Relaxed structures from a DFT study of an adlayer of cod on Rh(111)

They can include metastable forms and reference structures, such as a clean host or a free molecule. Learned potentials proposed many of the starting structures, and made any amorphous part.

A slab (C48H72Rh100), relaxed in rev-vdW-DF2 with the first 50 atoms held:
220
Lattice="13.4753 0 0 -6.7377 11.67 0 0 0 27.5" pbc="T T F"
Rh 0 1.556 6
Rh 2.695 1.556 6
Rh 5.39 1.556 6
Rh 8.085 1.556 6
Rh 10.78 1.556 6
Rh -1.347 3.89 6
Rh 1.348 3.89 6
Rh 4.043 3.89 6
Rh 6.738 3.89 6
Rh 9.433 3.89 6
Rh -2.695 6.224 6
Rh 0 6.224 6
Rh 2.695 6.224 6
Rh 5.39 6.224 6
Rh 8.085 6.224 6
Rh -4.043 8.558 6
Rh -1.347 8.558 6
Rh 1.348 8.558 6
Rh 4.043 8.558 6
Rh 6.738 8.558 6
Rh -5.39 10.892 6
Rh -2.695 10.892 6
Rh 0 10.892 6
Rh 2.695 10.892 6
Rh 5.39 10.892 6
Rh 1.348 0.778 8.2
Rh 4.043 0.778 8.2
Rh 6.738 0.778 8.2
Rh 9.433 0.778 8.2
Rh 12.128 0.778 8.2
Rh 0 3.112 8.2
Rh 2.695 3.112 8.2
Rh 5.39 3.112 8.2
Rh 8.085 3.112 8.2
Rh 10.78 3.112 8.2
Rh -1.347 5.446 8.2
Rh 1.348 5.446 8.2
Rh 4.043 5.446 8.2
Rh 6.738 5.446 8.2
Rh 9.433 5.446 8.2
Rh -2.695 7.78 8.2
Rh 0 7.78 8.2
Rh 2.695 7.78 8.2
Rh 5.39 7.78 8.2
Rh 8.085 7.78 8.2
Rh -4.043 10.114 8.2
Rh -1.347 10.114 8.2
Rh 1.348 10.114 8.2
Rh 4.043 10.114 8.2
Rh 6.738 10.114 8.2
Rh 0.013 0.005 10.389
Rh 8.082 0.009 10.376
Rh 10.792 0.006 10.351
Rh -1.336 2.333 10.369
Rh 1.346 2.318 10.372
Rh 4.037 2.344 10.39
Rh 6.745 2.324 10.361
Rh 9.431 2.337 10.365
Rh -2.689 4.66 10.378
Rh 0.003 4.663 10.363
Rh 2.71 4.663 10.38
Rh 5.371 4.663 10.396
Rh 8.08 4.668 10.351
Rh -4.041 7.007 10.35
Rh -1.342 7.008 10.358
Rh 1.351 7.01 10.365
Rh 4.042 7.018 10.358
Rh 6.726 7.011 10.361
Rh -2.686 9.344 10.367
Rh 0.015 9.334 10.392
Rh 2.692 9.34 10.371
Rh 5.387 9.342 10.369
Rh -5.392 9.355 10.371
Rh -4.037 11.66 10.403
Rh -1.36 11.661 10.366
Rh 2.688 1.518 12.537
Rh 5.383 1.549 12.513
Rh 10.77 1.554 12.501
Rh 1.368 3.89 12.498
Rh 6.702 3.903 12.502
Rh -2.699 6.219 12.503
Rh 0.008 6.239 12.5
Rh 2.709 6.22 12.512
Rh 5.367 6.236 12.521
Rh 8.079 6.223 12.485
Rh -4.042 8.54 12.494
Rh 0.029 10.922 12.516
Rh 2.689 10.943 12.505
Rh 5.398 10.919 12.503
Rh -1.325 3.916 12.606
Rh 9.419 3.883 12.579
Rh -1.365 8.526 12.602
Rh 4.022 8.605 12.635
Rh 6.725 8.563 12.573
Rh -0.045 1.596 12.705
Rh 8.063 1.607 12.713
Rh 1.387 8.523 12.688
Rh -5.385 10.859 12.7
Rh -2.628 10.856 12.711
Rh 4.025 3.872 12.889
C 9.175 3.488 14.626
C 7.003 8.894 14.619
C -5.396 9.902 14.631
C -0.463 2.346 14.707
C 8.06 2.531 14.66
H 7.111 3.096 14.726
C -0.965 3.735 14.658
H 0.834 4.947 14.666
C 2.049 8.597 14.727
C -1.561 8.814 14.673
C 3.496 8.898 14.665
H -4.435 9.352 14.65
C -2.037 10.214 14.708
H 3.258 11.045 14.736
H -0.107 11.178 14.719
H 3.644 1.217 14.819
H 6.731 6.786 14.761
H 10.105 2.994 14.923
C 3.307 3.368 14.888
H 9.625 5.577 14.867
H -0.482 8.754 14.872
H 0.608 2.327 14.954
C 4.597 3.952 14.957
H 6.041 9.269 14.973
H 1.469 9.502 14.985
H 5.408 3.222 15.083
H -1.971 3.831 15.075
H 2.489 4.048 15.142
H -2.181 6.785 15.109
H 8.382 7.317 15.065
H 4.116 8.09 15.091
H 4.878 10.503 15.127
H 7.937 5.135 15.16
H -3.018 10.31 15.185
C -0.081 4.791 15.274
C 8.976 4.815 15.334
H -0.618 5.75 15.266
C 7.33 7.567 15.264
C 3.822 10.244 15.271
H 0.823 0.195 15.366
H 12.46 0.392 15.445
H 5.334 0.493 15.397
H 8.588 0.537 15.367
C 3.14 1.976 15.449
H 2.282 6.554 15.363
C -1.029 11.132 15.353
H 11.145 1.541 15.462
H 2.083 1.697 15.471
H 0.644 7.167 15.501
C -2.292 7.799 15.533
C 12.228 1.442 15.642
H 5.747 5.653 15.573
C 1.694 7.445 15.643
H -3.37 8.01 15.558
C 8.096 1.448 15.739
H 4.001 5.902 15.671
C -5.407 10.966 15.727
C 4.801 5.163 15.819
H 7.06 1.181 15.949
H -4.371 11.265 15.94
H 0.984 3.528 16.646
H 0.088 9.769 16.567
C 0.359 4.429 16.711
C 7.031 7.477 16.778
H 6.376 10.188 16.836
C 3.449 10.34 16.78
C -0.569 10.63 16.75
C 3.707 1.887 16.897
H 4.806 1.989 16.853
H 9.793 2.179 16.886
C 9.294 4.835 16.851
H 6.007 7.853 16.936
H 2.351 10.407 16.85
H 10.273 4.355 16.99
H 7.007 6.413 17.044
H -0.669 7.636 16.961
C -1.761 7.771 16.994
C -0.907 1.707 17.143
C 8.763 1.846 17.076
H 1.013 5.22 17.096
H 9.427 5.888 17.14
C -6.075 10.528 17.051
H 0.192 1.648 17.226
C 1.884 7.766 17.159
H 3.851 11.282 17.177
H 0.056 11.404 17.222
H 3.495 0.881 17.292
C 4.873 4.715 17.308
H 5.665 3.953 17.37
H 1.264 8.645 17.396
H -2.164 6.868 17.478
C -0.776 4.176 17.646
C 3.931 9.176 17.59
H 8.834 0.936 17.694
H 12.171 0.862 17.727
C 8.268 4.209 17.748
H 1.441 6.937 17.733
C 3.266 8.017 17.696
C 8.003 8.167 17.688
C -1.629 10.209 17.721
H -6.161 11.416 17.691
C 3.134 2.939 17.801
C 8.025 2.896 17.843
C -1.363 2.981 17.798
C -2.11 8.964 17.841
C -5.321 9.49 17.811
C 3.615 4.184 17.934
H 5.226 5.573 17.901
H 4.899 9.273 18.09
H -1.172 5.032 18.203
H 2.218 2.677 18.342
H 3.725 7.209 18.273
H 8.64 7.52 18.302
H 7.668 4.888 18.362
H -1.998 10.973 18.414
H 7.23 2.551 18.514
H 11.265 2.901 18.486
H -4.573 9.872 18.508
H 3.061 4.874 18.581
H -2.835 8.778 18.635

A slab (C48H72Rh100), relaxed in rev-vdW-DF2 with the first 50 atoms held:
220
Lattice="13.4753 0 0 -6.7377 11.67 0 0 0 27.5" pbc="T T F"
Rh 0 1.556 6
Rh 2.695 1.556 6
Rh 5.39 1.556 6
Rh 8.085 1.556 6
Rh 10.78 1.556 6
Rh -1.347 3.89 6
Rh 1.348 3.89 6
Rh 4.043 3.89 6
Rh 6.738 3.89 6
Rh 9.433 3.89 6
Rh -2.695 6.224 6
Rh 0 6.224 6
Rh 2.695 6.224 6
Rh 5.39 6.224 6
Rh 8.085 6.224 6
Rh -4.043 8.558 6
Rh -1.347 8.558 6
Rh 1.348 8.558 6
Rh 4.043 8.558 6
Rh 6.738 8.558 6
Rh -5.39 10.892 6
Rh -2.695 10.892 6
Rh 0 10.892 6
Rh 2.695 10.892 6
Rh 5.39 10.892 6
Rh 1.348 0.778 8.2
Rh 4.043 0.778 8.2
Rh 6.738 0.778 8.2
Rh 9.433 0.778 8.2
Rh 12.128 0.778 8.2
Rh 0 3.112 8.2
Rh 2.695 3.112 8.2
Rh 5.39 3.112 8.2
Rh 8.085 3.112 8.2
Rh 10.78 3.112 8.2
Rh -1.347 5.446 8.2
Rh 1.348 5.446 8.2
Rh 4.043 5.446 8.2
Rh 6.738 5.446 8.2
Rh 9.433 5.446 8.2
Rh -2.695 7.78 8.2
Rh 0 7.78 8.2
Rh 2.695 7.78 8.2
Rh 5.39 7.78 8.2
Rh 8.085 7.78 8.2
Rh -4.043 10.114 8.2
Rh -1.347 10.114 8.2
Rh 1.348 10.114 8.2
Rh 4.043 10.114 8.2
Rh 6.738 10.114 8.2
Rh 10.789 0.013 10.346
Rh 1.353 2.333 10.345
Rh 8.084 4.669 10.349
Rh -4.039 6.999 10.349
Rh 0.016 -0.001 10.367
Rh 8.08 0.012 10.369
Rh -1.346 2.349 10.368
Rh 6.744 2.331 10.357
Rh 9.429 2.341 10.361
Rh 4.038 2.35 10.383
Rh -2.675 4.656 10.402
Rh -0.01 4.671 10.38
Rh 2.705 4.674 10.379
Rh 5.374 4.674 10.387
Rh -1.345 7.012 10.365
Rh 1.346 7.015 10.376
Rh 4.034 7.023 10.36
Rh 6.728 7.013 10.366
Rh -5.39 9.347 10.372
Rh -2.685 9.339 10.366
Rh 0.01 9.333 10.393
Rh 2.687 9.341 10.376
Rh 5.383 9.331 10.371
Rh -4.037 11.663 10.395
Rh -1.359 11.667 10.366
Rh 0.01 1.545 12.52
Rh 2.687 1.537 12.524
Rh 5.383 1.553 12.516
Rh 10.778 1.575 12.501
Rh 1.353 3.892 12.492
Rh 6.689 3.917 12.494
Rh -2.688 6.219 12.51
Rh 0.001 6.237 12.52
Rh 2.693 6.246 12.517
Rh 8.076 6.238 12.489
Rh 5.369 6.257 12.521
Rh -4.047 8.533 12.491
Rh 0.019 10.928 12.503
Rh 5.394 10.924 12.485
Rh 2.677 10.967 12.493
Rh 9.405 3.905 12.59
Rh -1.366 8.546 12.647
Rh 6.716 8.568 12.607
Rh 8.057 1.625 12.695
Rh 1.361 8.546 12.717
Rh 3.999 8.634 12.671
Rh -5.4 10.851 12.687
Rh -2.645 10.877 12.65
Rh -1.315 3.851 12.842
Rh 4.032 3.901 12.831
H 2.173 1.994 14.625
C 7.942 2.614 14.623
C 8.947 3.696 14.624
C 6.806 9.054 14.649
H 3.162 11.287 14.555
H 6.918 3.034 14.715
C -1.719 8.933 14.691
C 1.986 8.854 14.749
C 3.435 9.15 14.671
C -5.581 10.048 14.678
C -2.185 10.342 14.67
C 4.037 3.113 14.831
H -4.639 9.51 14.846
H 0.226 2.876 14.901
C -0.866 3.017 14.863
C -1.255 4.388 14.883
C 3.642 4.48 14.863
H 2.556 4.649 14.915
H 7.562 5.307 14.863
H 9.267 5.799 14.911
H -3.592 7.878 14.926
H 5.832 9.493 14.861
H 1.399 9.778 14.907
H 9.901 3.341 15.022
H 0.725 5.202 14.973
H 6.393 6.982 14.999
H -3.224 10.455 15
H 4.793 10.841 15.012
H 0.552 0.415 15.141
H 5.391 0.644 15.076
H -0.562 6.387 15.145
H -0.687 8.872 15.063
H 5.064 2.927 15.173
H -2.275 4.603 15.211
C 8.558 5.02 15.245
H 4.048 8.386 15.178
C 3.742 10.549 15.168
H 3.523 1.085 15.328
C 3.057 2.073 15.306
H -0.245 10.953 15.303
H 9.102 0.996 15.364
C -0.268 5.368 15.424
H 4.299 6.469 15.432
H -2.202 6.954 15.446
H 8.034 7.471 15.43
C -2.618 7.969 15.441
H 12.236 0.997 15.521
C 6.984 7.787 15.464
C -1.289 11.278 15.451
H 7.382 0.788 15.617
C 8.186 1.522 15.647
H 10.815 2.023 15.594
C -5.692 11.232 15.636
C 11.901 2.016 15.742
H 2.2 6.906 15.654
H 0.564 7.564 15.677
H 5.47 5.168 15.751
C 4.399 5.422 15.754
C 1.616 7.828 15.796
H -4.675 11.57 15.87
H 1.864 3.344 16.549
C 3.324 10.811 16.646
C 2.51 2.467 16.702
H 6.018 10.602 16.701
H 2.223 10.87 16.663
C 8.551 5.037 16.798
H -3.58 9.3 16.836
H 10.437 0.132 16.936
C 6.505 7.912 16.933
C -2.891 8.445 16.89
H 5.518 8.396 16.918
C -0.145 5.215 16.973
C 7.032 10.94 16.954
C -1.628 11.28 16.971
H 1.871 1.656 17.081
C 8.374 2.029 17.101
H 9.511 4.624 17.132
H 2.733 5.454 17.139
H 8.536 6.088 17.125
H -2.724 11.395 17.072
C -1.248 2.33 17.242
H 9.355 2.52 17.165
H 0.609 4.44 17.174
C 3.823 5.293 17.198
H -0.151 2.38 17.338
H 6.333 6.897 17.32
C 1.731 8.358 17.254
H 1.118 9.271 17.28
H 5.557 0.511 17.419
C 7.406 4.305 17.428
H 0.249 6.147 17.393
H -3.439 7.647 17.416
H 0.185 0.221 17.495
C 7.319 2.976 17.564
C 3.758 9.784 17.642
C 3.556 2.8 17.724
C -1.398 4.829 17.703
C -1.688 8.838 17.69
C -1.163 10.072 17.738
H 8.412 1.15 17.767
H 11.901 1.466 17.843
C -1.858 3.575 17.827
H 6.571 4.916 17.78
H 4.221 6.128 17.792
C 4.108 4.005 17.93
H 1.215 7.642 17.912
C 7.433 8.63 17.868
C 3.063 8.662 17.867
C 7.678 9.947 17.868
H 6.412 2.549 18.001
H -1.971 5.635 18.175
H 4.681 9.959 18.202
H -1.208 8.056 18.288
H 3.89 1.974 18.361
H 10.714 3.426 18.427
H -0.298 10.234 18.39
H 3.447 7.953 18.606
H 7.978 8.01 18.587
H -5.062 10.341 18.58
H 4.847 4.074 18.733

A slab (C56H84Rh100), relaxed in rev-vdW-DF2 with the first 50 atoms held:
240
Lattice="13.4753 0 0 -6.7377 11.67 0 0 0 27.5" pbc="T T F"
Rh 0 1.556 6
Rh 2.695 1.556 6
Rh 5.39 1.556 6
Rh 8.085 1.556 6
Rh 10.78 1.556 6
Rh -1.347 3.89 6
Rh 1.348 3.89 6
Rh 4.043 3.89 6
Rh 6.738 3.89 6
Rh 9.433 3.89 6
Rh -2.695 6.224 6
Rh 0 6.224 6
Rh 2.695 6.224 6
Rh 5.39 6.224 6
Rh 8.085 6.224 6
Rh -4.043 8.558 6
Rh -1.347 8.558 6
Rh 1.348 8.558 6
Rh 4.043 8.558 6
Rh 6.738 8.558 6
Rh -5.39 10.892 6
Rh -2.695 10.892 6
Rh 0 10.892 6
Rh 2.695 10.892 6
Rh 5.39 10.892 6
Rh 1.348 0.778 8.2
Rh 4.043 0.778 8.2
Rh 6.738 0.778 8.2
Rh 9.433 0.778 8.2
Rh 12.128 0.778 8.2
Rh 0 3.112 8.2
Rh 2.695 3.112 8.2
Rh 5.39 3.112 8.2
Rh 8.085 3.112 8.2
Rh 10.78 3.112 8.2
Rh -1.347 5.446 8.2
Rh 1.348 5.446 8.2
Rh 4.043 5.446 8.2
Rh 6.738 5.446 8.2
Rh 9.433 5.446 8.2
Rh -2.695 7.78 8.2
Rh 0 7.78 8.2
Rh 2.695 7.78 8.2
Rh 5.39 7.78 8.2
Rh 8.085 7.78 8.2
Rh -4.043 10.114 8.2
Rh -1.347 10.114 8.2
Rh 1.348 10.114 8.2
Rh 4.043 10.114 8.2
Rh 6.738 10.114 8.2
Rh 8.089 4.657 10.349
Rh -5.386 9.346 10.334
Rh 2.709 0.005 10.367
Rh 10.771 -0.001 10.366
Rh -1.345 2.333 10.36
Rh 1.343 2.337 10.384
Rh 4.044 2.322 10.358
Rh 6.738 2.334 10.363
Rh 9.434 2.331 10.391
Rh 10.772 4.648 10.381
Rh 0.005 4.688 10.41
Rh 2.689 4.669 10.359
Rh 5.382 4.678 10.397
Rh -4.041 6.997 10.351
Rh -1.339 6.991 10.38
Rh 1.33 7.003 10.391
Rh 4.046 6.998 10.386
Rh 6.722 6.99 10.361
Rh -2.689 9.333 10.368
Rh 2.699 9.325 10.378
Rh 5.387 9.331 10.366
Rh -0.002 9.357 10.386
Rh -6.737 11.667 10.363
Rh -1.326 11.654 10.379
Rh 1.325 11.655 10.392
Rh 5.426 1.503 12.516
Rh 8.062 1.474 12.529
Rh -1.355 3.918 12.508
Rh 4.07 3.901 12.513
Rh 6.746 3.872 12.539
Rh -2.713 6.213 12.51
Rh 8.093 6.189 12.485
Rh 2.686 6.253 12.518
Rh -4.089 8.546 12.549
Rh -1.38 8.57 12.546
Rh 1.335 8.605 12.527
Rh 6.743 8.571 12.489
Rh -2.659 10.887 12.519
Rh 2.667 10.867 12.537
Rh 5.37 10.876 12.494
Rh 2.689 1.526 12.594
Rh 10.775 1.519 12.601
Rh -0.054 1.59 12.586
Rh 1.434 3.904 12.622
Rh -5.351 10.927 12.555
Rh 9.382 3.848 12.705
Rh 4.054 8.519 12.651
Rh 5.435 6.245 12.764
Rh 0.005 6.298 12.888
Rh -0.059 10.852 13.311
H 3.964 3.492 14.211
C 2.79 3.485 14.345
H 7.101 8.749 14.327
C 8.242 8.841 14.323
C -4.978 10.265 14.519
C 11.292 1.612 14.632
C -0.767 1.963 14.555
C 2.487 2.068 14.607
C 7.149 3.823 14.577
H -1.13 4.054 14.582
C 8.565 3.453 14.675
C -0.962 7.038 14.721
H 3.234 7.133 14.73
C 4.129 7.76 14.661
H -1.041 8.141 14.71
H -3.925 10.453 14.733
H 6.144 1.97 14.77
H 8.698 2.359 14.802
H 7.034 4.88 14.818
H 8.676 6.839 14.812
C 5.354 6.954 14.812
H 6.61 11.075 14.815
H 1.437 1.939 14.859
H 10.659 2.464 14.889
H -3.002 6.368 14.922
H 6.199 7.634 14.901
H -0.157 1.204 15.036
H 0.514 3.632 15.014
H 1.903 5.247 15.029
C 0.324 6.503 15.003
C -0.517 3.305 15.149
H 3.221 9.646 15.056
H 3.442 0.29 15.249
H 3.346 11.656 15.224
C 6.192 2.937 15.317
H 5.183 3.353 15.282
C 8.791 7.826 15.301
H 1.605 8.21 15.312
H 4.954 9.592 15.317
H 5.049 11.347 15.334
C 2.607 4.535 15.442
H -1.776 5.262 15.437
H 0.23 5.491 15.402
C -2.049 6.309 15.449
H -3.616 8.041 15.379
C 0.395 10.598 15.41
C -5.945 10.976 15.413
C -0.964 10.996 15.365
H 5.612 0.394 15.489
C 11.029 0.437 15.519
H 10.36 4.208 15.523
H 3.533 5.096 15.531
C 4.028 9.033 15.488
H 0.523 9.523 15.51
H 1.157 0.308 15.617
C 3.334 1.311 15.609
H 4.337 1.727 15.627
H 9 5.297 15.619
C 9.296 4.251 15.738
H 5.159 4.973 15.69
C 1.274 7.302 15.836
H 8.306 0.681 15.85
C 5.488 5.97 15.974
H -2.975 10.305 15.961
H 2.172 6.732 16.072
H -1.712 9.115 16.078
H 6.551 5.85 16.203
C -1.92 10.178 16.207
H 2.305 10.815 16.263
C 1.366 11.357 16.276
H 6.514 9.419 16.464
C -0.974 3.381 16.628
H 11.409 3.374 16.62
H 7.479 2.051 16.738
H 1.364 3.311 16.676
H 7.103 7.739 16.651
C 8.195 7.699 16.722
C 7.087 10.317 16.724
C 6.539 2.607 16.776
C 2.1 4.101 16.832
H -0.225 8.377 16.905
C 10.98 0.756 17.04
H 1.679 1.409 17.024
H -0.662 4.351 17.024
C -2.244 6.69 16.954
C 3.749 8.931 17.024
C 2.773 1.275 17.059
H 5.753 1.924 17.132
H 8.421 6.688 17.086
H -2.36 7.776 17.06
H 10.209 1.526 17.179
C 9.123 3.866 17.236
H -3.211 6.269 17.249
H 3.718 6.439 17.154
C 0.595 7.7 17.154
H 2.998 8.154 17.171
H 6.37 11.013 17.169
H 9.181 2.77 17.315
H 1.547 4.956 17.252
C 4.795 6.284 17.319
H 3.261 9.86 17.335
H 2.927 0.274 17.466
C -0.571 2.321 17.604
H 3.858 11.536 17.552
H 1.298 8.303 17.736
C -4.844 8.706 17.736
C -5.369 9.936 17.739
C -1.814 10.565 17.726
H 6.888 0.614 17.819
C 12.212 1.191 17.791
C 6.709 3.696 17.775
H 10.003 4.246 17.779
C 0.97 11.565 17.775
H -1.73 11.663 17.776
C 3.047 3.596 17.877
H 4.88 5.371 17.909
C 3.339 2.296 17.995
C 7.889 4.294 17.97
C -1.225 6.21 17.958
C 0.042 6.633 18.04
C 4.868 8.652 17.976
C 5.345 7.414 18.121
H -2.781 10.307 18.177
H 8.567 0.388 18.26
H 0.266 2.532 18.279
H 5.854 3.953 18.4
H -4.115 8.407 18.497
H -5.093 10.66 18.512
H 12.519 0.547 18.623
H 3.429 4.304 18.615
H 5.27 9.473 18.576
C -0.732 9.957 18.569
C 0.531 10.397 18.594
H 7.987 5.067 18.739
H -1.573 5.466 18.684
H 3.989 1.956 18.809
H 0.687 6.228 18.828
H 6.152 7.207 18.831
H -1.009 9.091 19.18
H 1.262 9.904 19.245

A slab (C56H84Rh100), relaxed in rev-vdW-DF2 with the first 50 atoms held:
240
Lattice="13.4753 0 0 -6.7377 11.67 0 0 0 27.5" pbc="T T F"
Rh 0 1.556 6
Rh 2.695 1.556 6
Rh 5.39 1.556 6
Rh 8.085 1.556 6
Rh 10.78 1.556 6
Rh -1.347 3.89 6
Rh 1.348 3.89 6
Rh 4.043 3.89 6
Rh 6.738 3.89 6
Rh 9.433 3.89 6
Rh -2.695 6.224 6
Rh 0 6.224 6
Rh 2.695 6.224 6
Rh 5.39 6.224 6
Rh 8.085 6.224 6
Rh -4.043 8.558 6
Rh -1.347 8.558 6
Rh 1.348 8.558 6
Rh 4.043 8.558 6
Rh 6.738 8.558 6
Rh -5.39 10.892 6
Rh -2.695 10.892 6
Rh 0 10.892 6
Rh 2.695 10.892 6
Rh 5.39 10.892 6
Rh 1.348 0.778 8.2
Rh 4.043 0.778 8.2
Rh 6.738 0.778 8.2
Rh 9.433 0.778 8.2
Rh 12.128 0.778 8.2
Rh 0 3.112 8.2
Rh 2.695 3.112 8.2
Rh 5.39 3.112 8.2
Rh 8.085 3.112 8.2
Rh 10.78 3.112 8.2
Rh -1.347 5.446 8.2
Rh 1.348 5.446 8.2
Rh 4.043 5.446 8.2
Rh 6.738 5.446 8.2
Rh 9.433 5.446 8.2
Rh -2.695 7.78 8.2
Rh 0 7.78 8.2
Rh 2.695 7.78 8.2
Rh 5.39 7.78 8.2
Rh 8.085 7.78 8.2
Rh -4.043 10.114 8.2
Rh -1.347 10.114 8.2
Rh 1.348 10.114 8.2
Rh 4.043 10.114 8.2
Rh 6.738 10.114 8.2
Rh 8.081 -0.001 10.346
Rh -1.37 11.659 10.35
Rh 0 0 10.394
Rh 10.789 0.004 10.389
Rh 1.338 2.349 10.393
Rh 4.036 2.323 10.358
Rh 6.732 2.343 10.355
Rh 9.432 2.331 10.355
Rh 12.119 2.328 10.377
Rh 2.669 4.649 10.4
Rh -2.688 4.665 10.368
Rh 0.018 4.657 10.396
Rh 5.384 4.659 10.358
Rh 8.078 4.667 10.378
Rh -4.041 7.017 10.387
Rh -1.329 6.991 10.358
Rh 1.349 7.004 10.377
Rh 4.04 7 10.357
Rh 6.741 7.007 10.351
Rh -5.367 9.338 10.418
Rh -2.708 9.324 10.376
Rh 0 9.33 10.363
Rh 2.689 9.335 10.369
Rh 5.395 9.349 10.368
Rh -4.074 11.666 10.377
Rh 5.358 1.519 12.527
Rh -0.001 1.586 12.544
Rh 2.651 1.573 12.527
Rh 8.082 1.57 12.48
Rh -1.294 3.911 12.531
Rh 3.978 3.879 12.521
Rh -2.672 6.221 12.497
Rh 2.707 6.21 12.52
Rh 5.402 6.213 12.53
Rh 8.107 6.249 12.505
Rh 6.747 8.541 12.52
Rh -1.355 8.558 12.494
Rh 4.043 8.555 12.501
Rh -2.765 10.857 12.496
Rh -0.002 10.929 12.53
Rh 2.691 10.909 12.516
Rh 6.688 3.875 12.627
Rh 9.433 3.889 12.555
Rh 0.069 6.258 12.631
Rh 5.384 10.899 12.622
Rh 10.757 1.584 12.665
Rh 1.362 8.601 12.653
Rh -5.448 10.888 12.797
Rh -3.946 8.522 13.045
Rh 1.334 3.824 13.308
C 5.441 0.964 14.53
C 5.791 5.692 14.511
C -0.404 11.474 14.508
C 10.604 2.366 14.642
C 9.578 3.403 14.577
H 4.856 3.709 14.556
C 5.843 4.225 14.57
H 6.819 6.032 14.631
C 0.503 6.962 14.614
H 3.356 1.419 14.716
H 11.602 2.829 14.669
C 0.953 8.351 14.711
H -0.936 10.532 14.691
C 5.733 11.053 14.698
H 12.301 0.456 14.822
H 8.596 2.968 14.757
C 7.166 10.75 14.804
H 5.929 1.847 14.93
H 9.219 5.444 14.907
H -1.174 5.698 14.923
H 1.332 6.29 14.868
H -1.523 7.41 14.925
H 5.067 7.583 14.916
H 0.115 9.025 14.927
H 1.644 11.014 14.946
H -2.989 11.412 14.947
H 3.836 6.367 14.982
H 7.251 7.83 15.019
H 7.295 9.683 15.014
H 3.812 10.217 15.025
H -2.599 4.956 15.147
C -4.06 7.797 15.054
C 4.113 0.752 15.178
H -3.317 7.022 15.243
H 3.021 8.147 15.229
C -3.558 9.115 15.202
H -4.324 9.875 15.223
H 7.898 0.983 15.342
C 4.866 6.575 15.307
C -0.807 6.664 15.298
H 9.979 0.446 15.398
H 1.134 0.983 15.441
C 2.019 3.507 15.379
C 0.663 3.915 15.388
C 9.843 4.667 15.365
H 5.145 9.142 15.385
C 0.818 11.61 15.362
H 2.187 2.436 15.495
H 7.106 2.737 15.494
C 4.796 10.175 15.513
H 7.621 4.397 15.628
H 0.572 4.978 15.558
C 6.748 3.752 15.686
C 8.076 7.49 15.67
C 2.102 8.546 15.676
C 10.407 1.375 15.783
H 7.952 6.415 15.818
H 2.276 9.608 15.836
C -5.627 11.627 15.838
H -0.489 2.158 15.872
H 3.992 4.252 15.9
H 2.687 5.408 16.003
H -1.943 10.326 16.022
H -4.587 11.339 15.977
H 11.398 1.12 16.158
C -0.328 3.177 16.242
H -1.298 3.684 16.249
C 2.949 4.364 16.197
C -2.473 9.395 16.219
H -1.72 8.612 16.251
C 4.13 1.094 16.676
H 4.035 2.188 16.701
H 8.665 2.331 16.718
H 0.106 10.116 16.715
C -0.855 6.546 16.845
C 0.545 11.124 16.793
C 9.607 4.787 16.899
C 4.86 6.697 16.87
H 1.862 6.768 16.874
H 8.069 9.25 16.851
C 9.584 1.816 17.025
C 1.917 7.852 17.048
C 7.915 8.181 17.015
C 4.544 10.394 17.048
H 13.02 0.684 17.128
H 3.19 0.754 17.143
H 8.547 4.614 17.12
H -0.25 5.668 17.106
H 9.752 5.853 17.121
H -1.891 6.278 17.088
H 4.809 7.777 17.06
C 0.448 0.072 17.249
H 5.218 3.399 17.185
C 6.26 3.729 17.152
H 3.89 6.322 17.214
H 4.289 11.439 17.243
H 6.874 8.083 17.318
H 3.631 9.832 17.282
H 1.513 10.957 17.29
H 9.264 0.903 17.544
H 6.819 2.924 17.647
H 2.827 8.027 17.637
H -3.829 10.349 17.637
C 6.436 0.255 17.74
C 5.216 0.811 17.681
H 1.082 2.441 17.673
C 0.173 3.05 17.71
C 2.892 4.129 17.747
C -3.032 9.588 17.671
H 1.152 0.671 17.842
C -0.451 7.642 17.788
H 2.873 3.045 17.946
C 10.392 3.994 17.9
C 5.85 6.156 17.86
C 0.749 8.217 17.893
C 10.338 2.664 17.993
C 6.411 4.951 18.001
C 5.598 10 18.037
C 8.805 7.744 18.125
C 6.799 10.582 18.107
H 3.839 4.492 18.169
H -2.21 10.047 18.238
H -0.579 2.474 18.265
C -3.54 8.391 18.424
C 0.517 4.283 18.481
C 1.764 4.768 18.502
H -1.207 7.943 18.509
H 4.906 1.256 18.639
H -2.49 4.559 18.626
H 6.893 0.334 18.735
H 6.053 6.857 18.678
H 8.489 6.892 18.735
H 0.899 8.969 18.675
H 5.356 9.2 18.746
H 10.889 2.148 18.787
H 7.025 4.812 18.899
H 7.518 10.234 18.855
H -0.261 4.769 19.077
H 1.987 5.658 19.099
H -2.967 8.059 19.296
